Relaxed structures from a DFT study of NH3 adsorbed on bare Ti(0001)

They can include metastable forms and reference structures, such as a clean host or a free molecule. Learned potentials proposed many of the starting structures, and made any amorphous part.

A slab (H3NTi64, net moment 0.9 μB), relaxed in r2SCAN+rVV10 with the first 32 atoms held:
68
Lattice="11.7103 0 0 -5.8552 10.1414 0 0 0 24" pbc="T T F"
Ti 0 1.69 5
Ti 2.928 1.69 5
Ti 5.855 1.69 5
Ti 8.783 1.69 5
Ti -1.464 4.226 5
Ti 1.464 4.226 5
Ti 4.391 4.226 5
Ti 7.319 4.226 5
Ti -2.928 6.761 5
Ti 0 6.761 5
Ti 2.928 6.761 5
Ti 5.855 6.761 5
Ti -4.391 9.296 5
Ti -1.464 9.296 5
Ti 1.464 9.296 5
Ti 4.391 9.296 5
Ti 1.464 0.845 7.313
Ti 4.391 0.845 7.313
Ti 7.319 0.845 7.313
Ti 10.246 0.845 7.313
Ti 0 3.381 7.313
Ti 2.928 3.381 7.313
Ti 5.855 3.381 7.313
Ti 8.783 3.381 7.313
Ti -1.464 5.916 7.313
Ti 1.464 5.916 7.313
Ti 4.391 5.916 7.313
Ti 7.319 5.916 7.313
Ti -2.928 8.451 7.313
Ti 0 8.451 7.313
Ti 2.928 8.451 7.313
Ti 5.855 8.451 7.313
Ti 2.934 1.733 9.74
Ti 0.043 6.736 9.74
Ti 5.822 6.734 9.741
Ti -0.013 1.67 9.764
Ti 5.874 1.667 9.764
Ti 8.783 1.69 9.796
Ti -1.484 4.217 9.764
Ti 1.471 4.223 9.777
Ti 4.388 4.227 9.776
Ti 7.349 4.221 9.765
Ti -2.924 6.834 9.791
Ti 2.933 6.756 9.777
Ti -4.323 9.257 9.791
Ti -1.525 9.257 9.79
Ti 1.461 9.318 9.764
Ti 4.402 9.318 9.764
Ti 1.477 0.838 11.917
Ti 4.38 0.835 11.918
Ti -1.461 5.93 11.916
Ti 7.322 5.932 11.919
Ti -0.011 8.442 11.916
Ti 5.869 8.443 11.917
Ti 7.32 0.844 11.998
Ti 10.248 0.845 11.996
Ti 0 3.379 11.953
Ti 2.931 3.385 11.988
Ti 5.858 3.379 11.95
Ti 8.785 3.381 11.998
Ti 1.471 5.912 11.988
Ti 4.39 5.911 11.988
Ti 2.929 8.453 11.953
Ti -2.928 8.452 12.264
N -2.925 8.449 14.521
H -2.907 7.5 14.884
H -3.755 8.907 14.886
H -2.113 8.938 14.886

A slab (H3NTi64, net moment 11 μB), relaxed in rev-vdW-DF2 with the first 32 atoms held:
68
Lattice="11.6682 0 0 -5.8341 10.1049 0 0 0 23.9136" pbc="T T F"
Ti 0 1.684 4.982
Ti 2.917 1.684 4.982
Ti 5.834 1.684 4.982
Ti 8.751 1.684 4.982
Ti -1.459 4.211 4.982
Ti 1.459 4.211 4.982
Ti 4.375 4.211 4.982
Ti 7.293 4.211 4.982
Ti -2.917 6.737 4.982
Ti 0 6.737 4.982
Ti 2.917 6.737 4.982
Ti 5.834 6.737 4.982
Ti -4.375 9.262 4.982
Ti -1.459 9.262 4.982
Ti 1.459 9.262 4.982
Ti 4.375 9.262 4.982
Ti 1.459 0.842 7.287
Ti 4.375 0.842 7.287
Ti 7.293 0.842 7.287
Ti 10.209 0.842 7.287
Ti 0 3.369 7.287
Ti 2.918 3.369 7.287
Ti 5.834 3.369 7.287
Ti 8.751 3.369 7.287
Ti -1.459 5.895 7.287
Ti 1.459 5.895 7.287
Ti 4.375 5.895 7.287
Ti 7.293 5.895 7.287
Ti -2.917 8.421 7.287
Ti 0 8.421 7.287
Ti 2.918 8.421 7.287
Ti 5.834 8.421 7.287
Ti 2.91 1.765 9.639
Ti 0.058 6.701 9.641
Ti 5.76 6.704 9.639
Ti -0.037 1.656 9.681
Ti 5.852 1.651 9.677
Ti 8.74 1.691 9.698
Ti -1.509 4.209 9.674
Ti 1.459 4.221 9.694
Ti 4.356 4.223 9.696
Ti 7.33 4.21 9.677
Ti 2.907 6.731 9.694
Ti -2.924 6.835 9.684
Ti -4.304 9.22 9.683
Ti -1.549 9.222 9.683
Ti 1.436 9.307 9.673
Ti 4.382 9.309 9.681
Ti 1.52 0.793 11.768
Ti 4.317 0.796 11.772
Ti -0.008 3.366 11.811
Ti 5.845 3.362 11.804
Ti -1.468 5.964 11.769
Ti 7.303 5.969 11.769
Ti -0.065 8.394 11.765
Ti 2.915 8.429 11.811
Ti 5.907 8.393 11.771
Ti 7.306 0.841 11.881
Ti 10.201 0.847 11.885
Ti 2.917 3.369 11.873
Ti 8.759 3.358 11.881
Ti 1.465 5.89 11.876
Ti 4.375 5.895 11.873
Ti -2.91 8.417 12.344
N -2.904 8.413 14.548
H -3.012 7.458 14.908
H -2.022 8.796 14.907
H -3.676 8.984 14.911

A slab (H3NTi64, net moment 3.8 μB), relaxed in vdW-DF2 with the first 32 atoms held:
68
Lattice="11.8977 0 0 -5.9488 10.3037 0 0 0 24.384" pbc="T T F"
Ti 0 1.717 5.08
Ti 2.975 1.717 5.08
Ti 5.949 1.717 5.08
Ti 8.924 1.717 5.08
Ti -1.487 4.294 5.08
Ti 1.487 4.294 5.08
Ti 4.461 4.294 5.08
Ti 7.436 4.294 5.08
Ti -2.975 6.869 5.08
Ti 0 6.869 5.08
Ti 2.975 6.869 5.08
Ti 5.949 6.869 5.08
Ti -4.461 9.445 5.08
Ti -1.487 9.445 5.08
Ti 1.487 9.445 5.08
Ti 4.461 9.445 5.08
Ti 1.487 0.859 7.43
Ti 4.461 0.859 7.43
Ti 7.436 0.859 7.43
Ti 10.41 0.859 7.43
Ti 0 3.435 7.43
Ti 2.975 3.435 7.43
Ti 5.949 3.435 7.43
Ti 8.924 3.435 7.43
Ti -1.487 6.011 7.43
Ti 1.487 6.011 7.43
Ti 4.461 6.011 7.43
Ti 7.436 6.011 7.43
Ti -2.975 8.586 7.43
Ti 0 8.586 7.43
Ti 2.975 8.586 7.43
Ti 5.949 8.586 7.43
Ti 2.968 1.79 9.828
Ti 0.054 6.838 9.829
Ti 5.883 6.838 9.829
Ti -0.031 1.691 9.871
Ti 5.966 1.688 9.868
Ti 8.914 1.723 9.88
Ti -1.531 4.291 9.865
Ti 1.487 4.302 9.881
Ti 4.445 4.303 9.882
Ti 7.471 4.294 9.868
Ti 2.967 6.865 9.881
Ti -2.982 6.964 9.875
Ti -4.39 9.404 9.873
Ti -1.572 9.404 9.875
Ti 1.466 9.484 9.864
Ti 4.468 9.486 9.871
Ti 1.549 0.81 12.006
Ti 4.404 0.814 12.008
Ti -0.006 3.432 12.048
Ti 5.959 3.429 12.042
Ti -1.496 6.08 12.004
Ti 7.446 6.084 12.009
Ti -0.065 8.559 12.005
Ti 2.972 8.594 12.048
Ti 6.022 8.557 12.006
Ti 7.452 0.86 12.106
Ti 10.399 0.865 12.109
Ti 2.975 3.435 12.097
Ti 8.931 3.42 12.106
Ti 1.492 6.008 12.099
Ti 4.461 6.011 12.097
Ti -2.968 8.583 12.593
N -2.966 8.583 14.862
H -2.996 7.631 15.229
H -2.125 9.033 15.228
H -3.775 9.086 15.228

A slab (H3NTi64, net moment 4.8 μB), relaxed in RPBE with the first 32 atoms held:
68
Lattice="11.8731 0 0 -5.9366 10.2824 0 0 0 24.3336" pbc="T T F"
Ti 0 1.714 5.069
Ti 2.969 1.714 5.069
Ti 5.936 1.714 5.069
Ti 8.905 1.714 5.069
Ti -1.484 4.285 5.069
Ti 1.484 4.285 5.069
Ti 4.452 4.285 5.069
Ti 7.421 4.285 5.069
Ti -2.969 6.855 5.069
Ti 0 6.855 5.069
Ti 2.969 6.855 5.069
Ti 5.936 6.855 5.069
Ti -4.452 9.425 5.069
Ti -1.484 9.425 5.069
Ti 1.484 9.425 5.069
Ti 4.452 9.425 5.069
Ti 1.484 0.857 7.415
Ti 4.452 0.857 7.415
Ti 7.421 0.857 7.415
Ti 10.388 0.857 7.415
Ti 0 3.428 7.415
Ti 2.969 3.428 7.415
Ti 5.936 3.428 7.415
Ti 8.905 3.428 7.415
Ti -1.484 5.998 7.415
Ti 1.484 5.998 7.415
Ti 4.452 5.998 7.415
Ti 7.421 5.998 7.415
Ti -2.969 8.569 7.415
Ti 0 8.569 7.415
Ti 2.969 8.569 7.415
Ti 5.936 8.569 7.415
Ti 2.968 1.771 9.821
Ti 0.048 6.827 9.821
Ti 5.887 6.826 9.821
Ti -0.017 1.692 9.857
Ti 5.95 1.688 9.857
Ti 8.9 1.717 9.889
Ti -1.513 4.281 9.858
Ti 1.49 4.288 9.865
Ti 4.441 4.291 9.864
Ti 7.45 4.286 9.857
Ti 2.968 6.848 9.865
Ti -2.971 6.938 9.867
Ti -4.383 9.386 9.868
Ti -1.557 9.386 9.866
Ti 1.472 9.453 9.858
Ti 4.463 9.451 9.857
Ti 1.524 0.827 12.006
Ti 4.411 0.825 12.007
Ti -0.002 3.427 12.041
Ti 5.938 3.427 12.035
Ti -1.492 6.049 12.004
Ti 7.428 6.049 12.008
Ti -0.047 8.55 12.004
Ti 5.983 8.549 12.005
Ti 2.968 8.571 12.041
Ti 7.413 0.854 12.093
Ti 10.393 0.855 12.088
Ti 2.969 3.426 12.078
Ti 8.903 3.436 12.093
Ti 1.484 5.998 12.076
Ti 4.455 5.998 12.078
Ti -2.966 8.567 12.518
N -2.966 8.567 14.781
H -2.98 7.611 15.148
H -2.13 9.033 15.148
H -3.786 9.058 15.147
